MgNb2O2F8 (C2/m)

This crystal was built from MgV2O2F8 (C2/m; itself a constructed crystal) by replacing V by Nb.

Method
r2SCAN+D3(BJ): meta-GGA DFT, gave the structure
HSE06+D3(BJ): hybrid DFT, relaxed for itself
rVV10: plane-wave DFT, relaxed for itself
SevenNet-l3i5+D3(BJ): machine-learned potential, relaxed for itself

Computing times, on virtual CPUs of a shared AMD EPYC server
Method | k-points | One run
r2SCAN+D3(BJ) | 5×5×4 | 61 s on 1 CPU
rVV10 | 5×5×4 | 34 s on 1 CPU
HSE06+D3(BJ) | 3×3×2 | 43 s on 1 CPU
SevenNet-l3i5+D3(BJ) | n/a | under 1 s on 1 CPU
One run is the wall time to compute the 13-atom cell from scratch, at fixed geometry with those k-points, plus any analysis of its bands, orbitals and charges, which differs between methods. Semilocal runs correct the energies, forces and stresses of HSE06+D3(BJ) for a coarse k-mesh, and a single run's time leaves them out.

HSE06+D3(BJ): In tests on layered crystals, this functional made a layer's own lattice about 1% too small, and put the layers about 3% too close. The HSE06+D3(BJ) k-mesh is coarse, which can put its gap about 0.05 eV off.

Structure
Monoclinic, C2/m (No. 12), with a = 8.919 Å, b = 6.645 Å, c = 7.744 Å, β = 118.0°
O 4i (0.218, 0, 0.533)
F 4i (0.108, 0, 0.827), 4i (0.450, 0, 0.132), 8j (0.164, 0.212, 0.158)
Mg 2a (0, 0, 0)
Nb 4i (0.696, 0, 0.221)

Mg has 6 F at 1.98 Å; Nb has 4 F at 1.95 to 1.96 and 1 O at 1.69 Å.

Stability
At 0 K, r2SCAN+D3(BJ) finds no imaginary vibration at the zone centre.

Properties
Property | Method and value
Band gap (eV) | r2SCAN+D3(BJ) gives 5.06, HSE06+D3(BJ) gives 6.56, rVV10 gives 4.40
Formation energy (eV/atom) | r2SCAN+D3(BJ) gives −3.326, HSE06+D3(BJ) gives −3.154, rVV10 gives −3.221
Volume per atom (Å³) | r2SCAN+D3(BJ) gives 15.58, HSE06+D3(BJ) gives 15.58, rVV10 gives 15.94, SevenNet-l3i5+D3(BJ) gives 16.11
Bulk modulus (GPa) | HSE06+D3(BJ) gives 24, rVV10 gives 24, SevenNet-l3i5+D3(BJ) gives 22
Shear modulus (GPa) | HSE06+D3(BJ) gives 11, rVV10 gives 9, SevenNet-l3i5+D3(BJ) gives 11

In r2SCAN+D3(BJ) the valence edge is mainly O p; the conduction edge is mainly Nb d.